Relaxed structures from a DFT study of Ru(CH3C(CH2)CHC(CH2)CH2)(EtCp) adsorbed on Ru(10-15)

They can include metastable forms and reference structures, such as a clean host or a free molecule. Learned potentials proposed many of the starting structures, and made any amorphous part.

A slab (C14H19Ru101), relaxed in rev-vdW-DF2 with the first 50 atoms held:
134
Lattice="14.2115 0 0 -6.4626 11.9131 0 0 0 25" pbc="T T F"
Ru 7.378 0.919 6
Ru 6.086 3.301 6
Ru 4.793 5.684 6
Ru 3.501 8.067 6
Ru 2.208 10.449 6
Ru 0.273 0.148 6.134
Ru -1.02 2.53 6.134
Ru -2.312 4.913 6.134
Ru -3.605 7.296 6.134
Ru -4.897 9.678 6.134
Ru 4.793 1.058 6.803
Ru 3.501 3.441 6.803
Ru 2.208 5.824 6.803
Ru 0.916 8.206 6.803
Ru -0.377 10.589 6.803
Ru 11.899 0.287 6.937
Ru 10.607 2.67 6.937
Ru 9.314 5.053 6.937
Ru 8.022 7.435 6.937
Ru 6.729 9.818 6.937
Ru 2.208 1.198 7.607
Ru 0.916 3.581 7.607
Ru -0.377 5.963 7.607
Ru -1.669 8.346 7.607
Ru -2.962 10.729 7.607
Ru 9.314 0.427 7.741
Ru 8.022 2.81 7.741
Ru 6.729 5.192 7.741
Ru 5.437 7.575 7.741
Ru 4.144 9.957 7.741
Ru -0.377 1.338 8.411
Ru -1.669 3.72 8.411
Ru -2.962 6.103 8.411
Ru -4.254 8.485 8.411
Ru -5.547 10.868 8.411
Ru 6.729 0.567 8.544
Ru 5.437 2.949 8.544
Ru 4.144 5.332 8.544
Ru 2.852 7.714 8.544
Ru 1.559 10.097 8.544
Ru 11.25 1.477 9.214
Ru 9.957 3.86 9.214
Ru 8.665 6.242 9.214
Ru 7.372 8.625 9.214
Ru 6.08 11.008 9.214
Ru 4.144 0.706 9.348
Ru 2.852 3.089 9.348
Ru 1.559 5.471 9.348
Ru 0.267 7.854 9.348
Ru -1.026 10.237 9.348
Ru 8.669 1.626 10.03
Ru 7.384 4.007 10.012
Ru 6.087 6.386 10.012
Ru 4.79 8.771 10.019
Ru 3.506 11.152 10.025
Ru 1.563 0.85 10.118
Ru 0.274 3.23 10.118
Ru -1.02 5.607 10.115
Ru -2.313 7.986 10.111
Ru -3.613 10.375 10.13
Ru 6.069 1.758 10.797
Ru 4.785 4.146 10.794
Ru 3.492 6.525 10.794
Ru 2.195 8.907 10.786
Ru 0.902 11.281 10.787
Ru 13.172 0.978 10.942
Ru 11.878 3.361 10.939
Ru 10.588 5.743 10.938
Ru 9.301 8.108 10.924
Ru 8.005 10.525 10.937
Ru 0.878 6.641 11.619
Ru -0.408 9.029 11.617
Ru -1.666 11.431 11.598
Ru 3.468 1.894 11.655
Ru 9.291 3.501 11.747
Ru 2.18 4.277 11.655
Ru 7.998 5.884 11.732
Ru 6.702 8.266 11.729
Ru 5.41 10.64 11.74
Ru 10.572 1.109 11.752
Ru 0.885 2.021 12.333
Ru -0.427 4.393 12.339
Ru -1.698 6.772 12.328
Ru -2.958 9.084 12.379
Ru -4.319 11.618 12.394
Ru 7.965 1.256 12.474
Ru 6.677 3.637 12.471
Ru 5.38 6.017 12.477
Ru 4.105 8.404 12.471
Ru 2.833 10.773 12.463
Ru 12.579 2.198 13.086
Ru 11.292 4.585 13.087
Ru 10.017 6.969 13.127
Ru 8.689 9.344 13.136
Ru 7.431 11.748 13.123
Ru 5.419 1.447 13.233
Ru 4.192 3.817 13.228
Ru 2.903 6.164 13.262
Ru 1.552 8.546 13.308
Ru 0.233 11.012 13.32
Ru -2.429 10.8 14.021
H 7.042 6.598 14.755
H 6.114 8.958 14.996
C 1.898 7.252 15.091
C 9.527 8.439 15.068
C -5.619 10.551 15.103
C 8.241 9.134 15.165
H 2.183 11.648 15.233
C 1.103 11.786 15.225
H 0.978 6.68 15.26
H -0.258 8.622 15.332
C 0.601 9.304 15.307
H 2.814 6.702 15.42
H 9.621 7.373 15.359
C 1.895 8.672 15.423
H 7.859 11.328 15.396
H 7.247 0.872 15.534
C -3.616 9.395 15.454
H 3.454 10.218 15.501
C -4.184 10.703 15.482
C 0.214 10.7 15.491
C 6.86 7.063 15.739
C 6.921 8.584 15.651
C -1.193 10.992 15.827
H 3.968 8.596 15.961
C 3.129 9.305 16.017
H 5.137 0.138 16.108
H 5.868 6.732 16.079
H -2.797 9.035 16.073
H -3.872 11.513 16.145
H 7.606 6.665 16.446
H -1.594 10.345 16.619
H 6.735 9.019 16.652
H 2.955 9.556 17.077

A slab (C14H19Ru101), relaxed in rev-vdW-DF2 with the first 50 atoms held:
134
Lattice="14.2115 0 0 -6.4626 11.9131 0 0 0 25" pbc="T T F"
Ru 7.378 0.919 6
Ru 6.086 3.301 6
Ru 4.793 5.684 6
Ru 3.501 8.067 6
Ru 2.208 10.449 6
Ru 0.273 0.148 6.134
Ru -1.02 2.53 6.134
Ru -2.312 4.913 6.134
Ru -3.605 7.296 6.134
Ru -4.897 9.678 6.134
Ru 4.793 1.058 6.803
Ru 3.501 3.441 6.803
Ru 2.208 5.824 6.803
Ru 0.916 8.206 6.803
Ru -0.377 10.589 6.803
Ru 11.899 0.287 6.937
Ru 10.607 2.67 6.937
Ru 9.314 5.053 6.937
Ru 8.022 7.435 6.937
Ru 6.729 9.818 6.937
Ru 2.208 1.198 7.607
Ru 0.916 3.581 7.607
Ru -0.377 5.963 7.607
Ru -1.669 8.346 7.607
Ru -2.962 10.729 7.607
Ru 9.314 0.427 7.741
Ru 8.022 2.81 7.741
Ru 6.729 5.192 7.741
Ru 5.437 7.575 7.741
Ru 4.144 9.957 7.741
Ru -0.377 1.338 8.411
Ru -1.669 3.72 8.411
Ru -2.962 6.103 8.411
Ru -4.254 8.485 8.411
Ru -5.547 10.868 8.411
Ru 6.729 0.567 8.544
Ru 5.437 2.949 8.544
Ru 4.144 5.332 8.544
Ru 2.852 7.714 8.544
Ru 1.559 10.097 8.544
Ru 11.25 1.477 9.214
Ru 9.957 3.86 9.214
Ru 8.665 6.242 9.214
Ru 7.372 8.625 9.214
Ru 6.08 11.008 9.214
Ru 4.144 0.706 9.348
Ru 2.852 3.089 9.348
Ru 1.559 5.471 9.348
Ru 0.267 7.854 9.348
Ru -1.026 10.237 9.348
Ru 8.665 1.627 10.013
Ru 7.38 4.007 10.008
Ru 6.087 6.383 10.013
Ru 4.791 8.765 10.028
Ru 3.49 11.145 10.026
Ru 1.566 0.853 10.136
Ru 0.276 3.226 10.128
Ru -1.015 5.623 10.123
Ru -2.31 7.995 10.122
Ru -3.601 10.374 10.115
Ru 6.073 1.757 10.798
Ru 4.784 4.144 10.789
Ru 3.495 6.527 10.802
Ru 2.211 8.915 10.786
Ru 0.92 11.293 10.798
Ru 13.184 0.98 10.909
Ru 11.87 3.376 10.939
Ru 8.014 10.504 10.934
Ru 10.584 5.742 10.953
Ru 9.296 8.123 10.951
Ru 2.177 4.269 11.649
Ru 0.894 6.652 11.643
Ru -0.407 9.032 11.629
Ru -1.713 11.419 11.641
Ru 10.546 1.163 11.736
Ru 3.472 1.88 11.65
Ru 9.288 3.499 11.726
Ru 7.995 5.881 11.746
Ru 6.699 8.257 11.725
Ru 5.442 10.599 11.726
Ru 0.896 2.015 12.345
Ru -0.41 4.459 12.317
Ru -1.72 6.778 12.344
Ru -3.01 9.163 12.341
Ru -4.247 11.54 12.327
Ru 7.945 1.286 12.472
Ru 6.674 3.62 12.472
Ru 5.395 6.007 12.469
Ru 4.107 8.356 12.487
Ru 2.792 10.77 12.624
Ru 12.581 2.199 13.124
Ru 11.288 4.592 13.127
Ru 10.006 6.97 13.098
Ru 8.712 9.348 13.118
Ru 7.381 11.667 13.135
Ru 5.458 1.444 13.237
Ru 4.19 3.795 13.221
Ru 0.254 10.994 13.237
Ru 2.896 6.158 13.267
Ru 1.543 8.528 13.251
Ru 4.847 11.857 13.798
C -0.188 2.723 14.73
H 0.785 2.226 14.798
C 1.87 10.473 14.779
H -0.123 3.811 14.869
H 6.446 9.777 14.913
C 7.395 10.322 14.892
C 11.65 2.946 15.072
H 3.827 6.236 15.13
C 3.213 11.052 15.117
H 1.005 11.173 15.059
C 12.818 2.081 15.22
H 8.259 9.686 15.229
H 10.669 2.547 15.342
C 1.852 9.104 15.321
C 7.483 11.705 15.319
H 11.798 4.007 15.37
H 9.662 0.196 15.452
C 12.681 0.611 15.459
H 2.081 6.279 15.718
H 0.919 8.662 15.701
H -4.585 11.635 15.69
C 3.891 10.019 15.887
C 3.141 6.331 16.02
C 3.118 8.878 15.983
C 0.963 0.132 16.147
H 12.058 0.379 16.346
H 1.11 1.203 16.32
H 4.875 10.129 16.34
H 3.361 5.448 16.636
C 3.46 7.639 16.75
H 4.526 7.661 17.028
H -5.617 11.58 17.143
H 2.89 7.647 17.698

A slab (C14H19Ru101), relaxed in rev-vdW-DF2 with the first 50 atoms held:
134
Lattice="14.2115 0 0 -6.4626 11.9131 0 0 0 25" pbc="T T F"
Ru 7.378 0.919 6
Ru 6.086 3.301 6
Ru 4.793 5.684 6
Ru 3.501 8.067 6
Ru 2.208 10.449 6
Ru 0.273 0.148 6.134
Ru -1.02 2.53 6.134
Ru -2.312 4.913 6.134
Ru -3.605 7.296 6.134
Ru -4.897 9.678 6.134
Ru 4.793 1.058 6.803
Ru 3.501 3.441 6.803
Ru 2.208 5.824 6.803
Ru 0.916 8.206 6.803
Ru -0.377 10.589 6.803
Ru 11.899 0.287 6.937
Ru 10.607 2.67 6.937
Ru 9.314 5.053 6.937
Ru 8.022 7.435 6.937
Ru 6.729 9.818 6.937
Ru 2.208 1.198 7.607
Ru 0.916 3.581 7.607
Ru -0.377 5.963 7.607
Ru -1.669 8.346 7.607
Ru -2.962 10.729 7.607
Ru 9.314 0.427 7.741
Ru 8.022 2.81 7.741
Ru 6.729 5.192 7.741
Ru 5.437 7.575 7.741
Ru 4.144 9.957 7.741
Ru -0.377 1.338 8.411
Ru -1.669 3.72 8.411
Ru -2.962 6.103 8.411
Ru -4.254 8.485 8.411
Ru -5.547 10.868 8.411
Ru 6.729 0.567 8.544
Ru 5.437 2.949 8.544
Ru 4.144 5.332 8.544
Ru 2.852 7.714 8.544
Ru 1.559 10.097 8.544
Ru 11.25 1.477 9.214
Ru 9.957 3.86 9.214
Ru 8.665 6.242 9.214
Ru 7.372 8.625 9.214
Ru 6.08 11.008 9.214
Ru 4.144 0.706 9.348
Ru 2.852 3.089 9.348
Ru 1.559 5.471 9.348
Ru 0.267 7.854 9.348
Ru -1.026 10.237 9.348
Ru 8.669 1.62 10.038
Ru 7.383 4.006 10.019
Ru 6.092 6.392 10.012
Ru 4.798 8.766 10.007
Ru 3.499 11.152 10.009
Ru 1.557 0.854 10.107
Ru 0.272 3.232 10.12
Ru -1.01 5.61 10.119
Ru -2.311 7.989 10.114
Ru -3.61 10.374 10.123
Ru 6.069 1.755 10.807
Ru 4.789 4.142 10.791
Ru 3.496 6.523 10.795
Ru 2.204 8.909 10.796
Ru 0.909 11.275 10.797
Ru 13.174 0.993 10.931
Ru 11.87 3.36 10.936
Ru 10.591 5.735 10.932
Ru 9.31 8.138 10.943
Ru 8.022 10.51 10.94
Ru 3.466 1.884 11.637
Ru -1.672 11.425 11.568
Ru 10.605 1.118 11.716
Ru 9.297 3.502 11.738
Ru 2.179 4.263 11.653
Ru 7.993 5.876 11.749
Ru 0.887 6.659 11.651
Ru 6.714 8.274 11.742
Ru -0.409 9.023 11.653
Ru 5.402 10.649 11.711
Ru 0.892 2.024 12.323
Ru -0.426 4.389 12.345
Ru -1.706 6.763 12.337
Ru -2.953 9.081 12.41
Ru -4.301 11.623 12.366
Ru 7.989 1.244 12.505
Ru 6.673 3.667 12.468
Ru 5.387 6.007 12.477
Ru 4.098 8.387 12.475
Ru 2.841 10.738 12.468
Ru 11.287 4.591 13.096
Ru 9.997 6.926 13.085
Ru 7.41 11.739 13.12
Ru 12.648 2.178 13.157
Ru 4.174 3.83 13.221
Ru 2.894 6.197 13.225
Ru 1.614 8.578 13.23
Ru 8.753 9.346 13.155
Ru 5.367 1.408 13.289
Ru 0.209 10.896 13.291
Ru -2.426 10.916 14.002
H 9.022 1.53 14.104
H 5.718 9.827 14.971
C 7.161 0.838 15.203
C 12.642 1.31 15.151
C 8.553 1.381 15.153
C 8.325 9.031 15.227
H 4.592 11.16 15.164
C -6.154 11.599 15.221
C 6.635 11.821 15.175
H 8.126 3.51 15.341
H 7.258 8.844 15.345
C -5.365 10.369 15.31
H 0.909 0.586 15.407
C 5.977 1.651 15.364
C 0.341 11.374 15.441
H 11.607 1.446 15.496
C 5.576 10.786 15.483
H 9.239 0.621 15.563
H -0.88 2.031 15.623
H 5.997 2.716 15.592
H 8.958 8.241 15.649
C -3.928 10.543 15.59
C 4.881 0.774 15.682
C 8.734 2.736 15.833
H 9.783 3.061 15.76
H 1.061 10.656 15.843
C -1.098 11.331 15.764
H 3.92 1.131 16.046
H -3.484 9.61 15.976
H -3.758 11.38 16.282
H -1.491 10.589 16.461
H 5.541 10.601 16.573
H 8.454 2.682 16.896
